Relaxed structures: Fm-3m Rh(111) on P63/mmc Ru(10-11)

4 cells of Rh(111) on 2 of Ru(10-11), with [10-1] along [1-210]; the film is strained by +4.7% and +0.6% in the plane and −1.3% along its normal. The learned potential PET-MAD placed the film on the substrate, for up to three pairs of terminations. DFT then relaxed up to 6 Å on each side of the interface, with the rest of the substrate held and the rest of the film rigid, and the same atoms of each slab alone.

The interface (Rh24Ru24), relaxed in r2SCAN+rVV10:
48
Lattice="2.6992 0 0 0 9.7305 0 0 0 38.4" pbc="T T F"
Ru 2.698 4.692 7.626
Ru 1.348 9.557 7.626
Ru 1.349 2.472 7.91
Ru 0 7.337 7.91
Ru 2.697 0.918 9.582
Ru 1.348 5.783 9.582
Ru 2.699 3.544 9.886
Ru 1.349 8.409 9.886
Ru 1.349 2.057 11.636
Ru 2.699 6.922 11.636
Ru 1.349 4.677 11.973
Ru 2.699 9.542 11.973
Ru 2.699 3.176 13.674
Ru 1.349 8.055 13.673
Ru 1.349 0.937 14.011
Ru 2.699 5.791 13.989
Ru 1.349 4.322 15.705
Ru 2.699 9.21 15.773
Ru 1.349 6.929 16.041
Ru 2.699 2.06 16.083
Ru 1.349 0.538 17.841
Ru 2.699 5.447 17.759
Ru 1.349 3.253 18.042
Ru 2.699 7.982 18.023
Rh 1.349 6.679 19.905
Rh 0 4.259 20.093
Rh 0 9.344 20.107
Rh 1.35 1.9 20.167
Rh 1.35 5.155 22.228
Rh 0 7.548 22.171
Rh 1.35 0.241 22.293
Rh 0 2.698 22.302
Rh 0.001 1.106 24.424
Rh 1.35 3.564 24.409
Rh 0.001 5.991 24.389
Rh 1.35 8.379 24.389
Rh 1.351 1.939 26.568
Rh 0.001 4.372 26.568
Rh 1.351 6.804 26.568
Rh 0.001 9.237 26.568
Rh 1.347 0.333 28.706
Rh 2.697 2.766 28.706
Rh 1.347 5.198 28.706
Rh 2.697 7.631 28.706
Rh 0.001 1.167 30.8
Rh 1.351 3.599 30.8
Rh 0.001 6.032 30.8
Rh 1.351 8.465 30.8

The strained slab of Fm-3m Rh(111) alone (Rh24), relaxed in r2SCAN+rVV10:
24
Lattice="2.6992 0 0 0 9.7305 0 0 0 24" pbc="T T F"
Rh 1.354 1.847 6.675
Rh 0.005 4.281 6.675
Rh 1.354 6.714 6.675
Rh 0.004 9.147 6.675
Rh 1.353 0.255 8.775
Rh 0.003 2.688 8.775
Rh 1.354 5.119 8.775
Rh 0.003 7.552 8.775
Rh 0.003 1.089 10.915
Rh 1.353 3.521 10.916
Rh 0.005 5.954 10.915
Rh 1.353 8.387 10.915
Rh 1.354 1.914 13.088
Rh 0.005 4.347 13.088
Rh 1.354 6.779 13.088
Rh 0.005 9.212 13.088
Rh 1.351 0.308 15.226
Rh 0.002 2.741 15.226
Rh 1.351 5.173 15.226
Rh 0.002 7.606 15.226
Rh 0.005 1.142 17.32
Rh 1.354 3.575 17.32
Rh 0.005 6.007 17.32
Rh 1.354 8.44 17.32
